Relaxed surfaces of CoCr2O4 (Fd-3m)

Miller indices refer to the conventional cell with roughly a = 8.3 Å. A slab's termination, or an adsorbate's site, needn't be the most stable one. Unless it was free, the lattice is the bulk crystal's, which may come from another functional.

A (100) slab with H2O added as an adsorbate (8 Co, 16 Cr, 2 H and 33 O atoms, net moment 24 μB), relaxed in r2SCAN with the first 29 atoms held:
59
Lattice="8.3149 0 0 0 8.3149 0 0 0 22.5949" pbc="T T F"
Co 1.039 7.276 6.455
O 8.146 0.169 6.934
O 1.929 2.199 6.909
O 0.149 4.037 6.909
O 2.247 6.068 6.934
O 6.116 6.386 6.909
O 4.278 8.166 6.909
Cr 6.144 0.013 7.04
Cr 8.302 2.171 7.04
Cr 2.092 4.065 7.04
Cr 4.25 6.223 7.04
O 6.364 1.951 7.08
O 4.03 4.285 7.08
Co 3.122 1.043 7.852
Co 7.271 5.193 7.852
O 6.336 0.097 8.939
O 8.218 1.979 8.939
O 2.176 4.257 8.939
O 4.058 6.139 8.939
Cr 8.314 0.001 9.033
Cr 6.222 2.093 8.998
Cr 4.172 4.143 8.998
Cr 2.08 6.235 9.033
O 4.241 2.162 9.117
O 6.153 4.074 9.117
O 0.102 6.338 9.076
O 1.977 8.213 9.076
Co 1.039 3.118 10.047
Co 5.197 7.276 10.047
O 6.138 2.176 11.021
O 4.255 4.059 11.03
O 1.985 6.33 10.974
O 0.087 8.228 10.979
Cr 4.165 2.079 11.071
Cr 6.234 4.147 11.072
Cr 0.005 6.246 11.099
Cr 2.068 8.309 11.1
O 4.065 0.095 11.167
O 2.182 1.99 11.16
O 8.219 4.25 11.166
O 6.323 6.131 11.164
Co 7.287 1.032 12.238
Co 3.088 5.223 12.171
O 2.222 0.139 13.027
O 8.178 6.096 13.027
O 4.047 1.945 13.1
Cr 2.004 2.059 13.059
Cr 0.055 4.149 13.071
O 6.376 4.273 13.106
Cr 6.261 6.315 13.066
Cr 4.169 8.261 13.073
O 0.132 2.219 13.203
O 6.099 8.185 13.204
O 1.965 4.033 13.262
O 4.285 6.348 13.26
Co 4.977 3.349 13.861
H 2.937 4.305 14.618
H 4.005 5.385 14.606
O 3.825 4.499 15.043

A (100) slab with H2O added as an adsorbate (8 Co, 16 Cr, 2 H and 33 O atoms, net moment 24 μB), relaxed in r2SCAN with the first 29 atoms held:
59
Lattice="8.3149 0 0 0 8.3149 0 0 0 22.5949" pbc="T T F"
Co 1.039 7.276 6.455
O 8.146 0.169 6.934
O 1.929 2.199 6.909
O 0.149 4.037 6.909
O 2.247 6.068 6.934
O 6.116 6.386 6.909
O 4.278 8.166 6.909
Cr 6.144 0.013 7.04
Cr 8.302 2.171 7.04
Cr 2.092 4.065 7.04
Cr 4.25 6.223 7.04
O 6.364 1.951 7.08
O 4.03 4.285 7.08
Co 3.122 1.043 7.852
Co 7.271 5.193 7.852
O 6.336 0.097 8.939
O 8.218 1.979 8.939
O 2.176 4.257 8.939
O 4.058 6.139 8.939
Cr 8.314 0.001 9.033
Cr 6.222 2.093 8.998
Cr 4.172 4.143 8.998
Cr 2.08 6.235 9.033
O 4.241 2.162 9.117
O 6.153 4.074 9.117
O 0.102 6.338 9.076
O 1.977 8.213 9.076
Co 1.039 3.118 10.047
Co 5.197 7.276 10.047
O 6.133 2.178 11.007
O 4.256 4.064 11.012
O 1.999 6.323 10.978
O 0.081 8.233 10.977
Cr 2.062 0.002 11.1
O 4.056 0.102 11.149
Cr 4.148 2.086 11.073
Cr 6.237 4.156 11.064
O 8.216 4.264 11.14
Cr 0.016 6.252 11.095
O 2.171 1.99 11.173
O 6.336 6.138 11.154
Co 7.266 1.033 12.226
Co 3.117 5.197 12.237
O 2.212 0.11 13.025
Cr 0.103 4.154 13.029
O 8.193 6.101 13.015
Cr 4.156 8.209 13.042
Cr 1.994 2.056 13.129
O 0.099 2.23 13.128
O 6.423 4.323 13.144
Cr 6.257 6.312 13.051
O 3.996 1.889 13.152
O 1.959 4.022 13.169
O 4.315 6.339 13.184
O 6.096 8.185 13.177
Co 5.219 3.095 13.636
H 1.717 0.849 15.236
O 1.937 1.793 15.235
H 2.838 1.861 15.575

A (100) slab with NH3 added as an adsorbate (8 Co, 16 Cr, 3 H, 1 N and 32 O atoms, net moment 24 μB), relaxed in r2SCAN with the first 29 atoms held:
60
Lattice="8.3149 0 0 0 8.3149 0 0 0 22.5949" pbc="T T F"
Co 1.039 7.276 6.455
O 8.146 0.169 6.934
O 1.929 2.199 6.909
O 0.149 4.037 6.909
O 2.247 6.068 6.934
O 6.116 6.386 6.909
O 4.278 8.166 6.909
Cr 6.144 0.013 7.04
Cr 8.302 2.171 7.04
Cr 2.092 4.065 7.04
Cr 4.25 6.223 7.04
O 6.364 1.951 7.08
O 4.03 4.285 7.08
Co 3.122 1.043 7.852
Co 7.271 5.193 7.852
O 6.336 0.097 8.939
O 8.218 1.979 8.939
O 2.176 4.257 8.939
O 4.058 6.139 8.939
Cr 8.314 0.001 9.033
Cr 6.222 2.093 8.998
Cr 4.172 4.143 8.998
Cr 2.08 6.235 9.033
O 4.241 2.162 9.117
O 6.153 4.074 9.117
O 0.102 6.338 9.076
O 1.977 8.213 9.076
Co 1.039 3.118 10.047
Co 5.197 7.276 10.047
O 6.138 2.177 11.019
O 4.252 4.063 11.024
O 1.989 6.326 10.979
O 0.088 8.227 10.98
Cr 4.168 2.085 11.067
Cr 6.232 4.15 11.068
Cr 0.009 6.245 11.1
Cr 2.069 8.307 11.099
O 4.066 0.101 11.16
O 2.185 1.99 11.157
O 8.214 4.248 11.162
O 6.326 6.132 11.155
Co 7.281 1.031 12.237
Co 3.097 5.223 12.212
O 2.224 0.142 13.029
O 8.171 6.087 13.03
O 4.048 1.946 13.108
Cr 2.001 2.066 13.055
Cr 0.053 4.143 13.064
O 6.35 4.269 13.104
Cr 6.247 6.312 13.052
Cr 4.169 8.265 13.062
O 0.131 2.212 13.208
O 1.953 4.026 13.246
O 6.101 8.184 13.206
O 4.285 6.368 13.254
Co 4.908 3.39 13.829
H 4.057 5.394 14.923
H 2.934 4.247 15.069
N 3.921 4.431 15.264
H 4.107 4.371 16.257

A (100) slab with NH3 added as an adsorbate (8 Co, 16 Cr, 3 H, 1 N and 32 O atoms, net moment 24 μB), relaxed in r2SCAN with the first 29 atoms held:
60
Lattice="8.3149 0 0 0 8.3149 0 0 0 22.5949" pbc="T T F"
Co 1.039 7.276 6.455
O 8.146 0.169 6.934
O 1.929 2.199 6.909
O 0.149 4.037 6.909
O 2.247 6.068 6.934
O 6.116 6.386 6.909
O 4.278 8.166 6.909
Cr 6.144 0.013 7.04
Cr 8.302 2.171 7.04
Cr 2.092 4.065 7.04
Cr 4.25 6.223 7.04
O 6.364 1.951 7.08
O 4.03 4.285 7.08
Co 3.122 1.043 7.852
Co 7.271 5.193 7.852
O 6.336 0.097 8.939
O 8.218 1.979 8.939
O 2.176 4.257 8.939
O 4.058 6.139 8.939
Cr 8.314 0.001 9.033
Cr 6.222 2.093 8.998
Cr 4.172 4.143 8.998
Cr 2.08 6.235 9.033
O 4.241 2.162 9.117
O 6.153 4.074 9.117
O 0.102 6.338 9.076
O 1.977 8.213 9.076
Co 1.039 3.118 10.047
Co 5.197 7.276 10.047
O 6.145 2.174 11.013
O 4.258 4.054 11.008
O 2 6.316 10.978
O 0.086 8.235 10.979
O 2.18 1.979 11.148
Cr 4.165 2.064 11.075
Cr 6.235 4.155 11.063
O 6.343 6.135 11.134
Cr 0.019 6.253 11.093
Cr 2.085 8.299 11.101
O 4.069 0.09 11.175
O 8.218 4.258 11.152
Co 7.271 1.034 12.243
Co 3.118 5.191 12.229
O 2.181 0.141 13.018
Cr 1.972 2.078 13.041
Cr 0.08 4.177 13.048
O 8.183 6.115 13.014
Cr 6.236 6.337 13.02
O 3.964 1.92 13.145
O 6.407 4.344 13.146
O 0.101 2.236 13.187
O 1.951 4.021 13.181
O 4.313 6.328 13.162
Cr 4.121 8.234 13.165
O 6.099 8.19 13.192
Co 5.181 3.133 13.627
N 3.891 8.153 15.265
H 2.89 8.049 15.402
H 4.345 7.328 15.638
H 4.217 0.653 15.771

A (100) slab (8 Co, 16 Cr and 32 O atoms, net moment 24 μB), relaxed in r2SCAN with the first 29 atoms held:
56
Lattice="8.3149 0 0 0 8.3149 0 0 0 22.5949" pbc="T T F"
Co 1.039 7.276 6.455
O 8.146 0.169 6.934
O 1.929 2.199 6.909
O 0.149 4.037 6.909
O 2.247 6.068 6.934
O 6.116 6.386 6.909
O 4.278 8.166 6.909
Cr 6.144 0.013 7.04
Cr 8.302 2.171 7.04
Cr 2.092 4.065 7.04
Cr 4.25 6.223 7.04
O 6.364 1.951 7.08
O 4.03 4.285 7.08
Co 3.122 1.043 7.852
Co 7.271 5.193 7.852
O 6.336 0.097 8.939
O 8.218 1.979 8.939
O 2.176 4.257 8.939
O 4.058 6.139 8.939
Cr 8.314 0.001 9.033
Cr 6.222 2.093 8.998
Cr 4.172 4.143 8.998
Cr 2.08 6.235 9.033
O 4.241 2.162 9.117
O 6.153 4.074 9.117
O 0.102 6.338 9.076
O 1.977 8.213 9.076
Co 1.039 3.118 10.047
Co 5.197 7.276 10.047
O 6.136 2.179 11.016
O 4.257 4.057 11.017
O 1.995 6.319 10.979
O 0.082 8.231 10.978
Cr 4.157 2.078 11.062
Cr 6.235 4.156 11.067
Cr 0.012 6.249 11.097
Cr 2.064 8.301 11.097
O 4.06 0.1 11.153
O 2.179 1.981 11.155
O 8.214 4.253 11.156
O 6.332 6.136 11.158
Co 7.28 1.037 12.241
Co 3.116 5.202 12.243
O 2.208 0.129 13.014
O 8.186 6.108 13.016
Cr 4.147 8.226 13.05
Cr 1.99 2.068 13.052
Cr 0.094 4.171 13.057
Cr 6.25 6.33 13.059
O 3.992 1.91 13.156
O 0.125 2.226 13.181
O 1.964 4.008 13.184
O 6.405 4.326 13.155
O 4.306 6.361 13.183
O 6.087 8.2 13.182
Co 5.192 3.127 13.652

A (100) slab (8 Co, 16 Cr and 32 O atoms, net moment 24 μB), relaxed in HSE06+D4 with the first 29 atoms held:
56
Lattice="8.3149 0 0 0 8.3149 0 0 0 22.5949" pbc="T T F"
Co 1.039 7.276 6.455
O 8.146 0.169 6.934
O 1.929 2.199 6.909
O 0.149 4.037 6.909
O 2.247 6.068 6.934
O 6.116 6.386 6.909
O 4.278 8.166 6.909
Cr 6.144 0.013 7.04
Cr 8.302 2.171 7.04
Cr 2.092 4.065 7.04
Cr 4.25 6.223 7.04
O 6.364 1.951 7.08
O 4.03 4.285 7.08
Co 3.122 1.043 7.852
Co 7.271 5.193 7.852
O 6.336 0.097 8.939
O 8.218 1.979 8.939
O 2.176 4.257 8.939
O 4.058 6.139 8.939
Cr 8.314 0.001 9.033
Cr 6.222 2.093 8.998
Cr 4.172 4.143 8.998
Cr 2.08 6.235 9.033
O 4.241 2.162 9.117
O 6.153 4.074 9.117
O 0.102 6.338 9.076
O 1.977 8.213 9.076
Co 1.039 3.118 10.047
Co 5.197 7.276 10.047
O 1.987 6.328 10.961
O 0.092 8.223 10.961
Cr 4.156 2.077 11.086
O 6.123 2.192 11.051
O 4.271 4.044 11.051
Cr 6.237 4.159 11.086
Cr 0.001 6.237 11.104
Cr 2.078 8.314 11.104
O 4.067 0.112 11.177
O 2.191 1.988 11.177
O 8.203 4.248 11.177
O 6.327 6.124 11.177
Co 7.299 1.016 12.237
Co 3.094 5.221 12.237
O 2.223 0.144 13.018
O 8.171 6.092 13.018
Cr 1.986 2.077 13.072
Cr 0.092 4.16 13.072
Cr 6.238 6.329 13.072
Cr 4.155 8.222 13.072
O 4.02 1.942 13.166
O 0.125 2.234 13.224
O 1.953 4.002 13.224
O 6.373 4.294 13.166
O 4.313 6.361 13.224
O 6.081 8.19 13.224
Co 5.197 3.118 13.76

A (100) slab with H2O added as an adsorbate (8 Co, 16 Cr, 2 H and 33 O atoms, net moment 24 μB), relaxed in HSE06+D4 with the first 29 atoms held:
59
Lattice="8.3149 0 0 0 8.3149 0 0 0 22.5949" pbc="T T F"
Co 1.039 7.276 6.455
O 8.146 0.169 6.934
O 1.929 2.199 6.909
O 0.149 4.037 6.909
O 2.247 6.068 6.934
O 6.116 6.386 6.909
O 4.278 8.166 6.909
Cr 6.144 0.013 7.04
Cr 8.302 2.171 7.04
Cr 2.092 4.065 7.04
Cr 4.25 6.223 7.04
O 6.364 1.951 7.08
O 4.03 4.285 7.08
Co 3.122 1.043 7.852
Co 7.271 5.193 7.852
O 6.336 0.097 8.939
O 8.218 1.979 8.939
O 2.176 4.257 8.939
O 4.058 6.139 8.939
Cr 8.314 0.001 9.033
Cr 6.222 2.093 8.998
Cr 4.172 4.143 8.998
Cr 2.08 6.235 9.033
O 4.241 2.162 9.117
O 6.153 4.074 9.117
O 0.102 6.338 9.076
O 1.977 8.213 9.076
Co 1.039 3.118 10.047
Co 5.197 7.276 10.047
O 6.125 2.189 11.043
O 1.977 6.338 10.956
O 0.091 8.224 10.962
Cr 2.075 0.006 11.1
Cr 4.161 2.08 11.094
O 4.262 4.051 11.051
Cr 6.233 4.153 11.094
Cr 8.309 6.239 11.099
O 4.063 0.104 11.18
O 2.189 1.993 11.177
O 8.211 4.252 11.179
O 6.323 6.126 11.175
Co 7.29 1.024 12.238
Co 3.078 5.233 12.156
O 2.227 0.15 13.02
O 8.166 6.089 13.018
O 4.037 1.941 13.119
Cr 1.999 2.064 13.068
Cr 0.055 4.146 13.076
O 6.373 4.276 13.119
Cr 6.251 6.315 13.067
Cr 4.169 8.258 13.076
O 0.133 2.23 13.228
O 6.085 8.181 13.228
O 1.963 4.027 13.272
O 4.288 6.349 13.267
Co 5.02 3.294 13.941
H 2.937 4.302 14.577
H 4.013 5.38 14.565
O 3.816 4.505 15.02
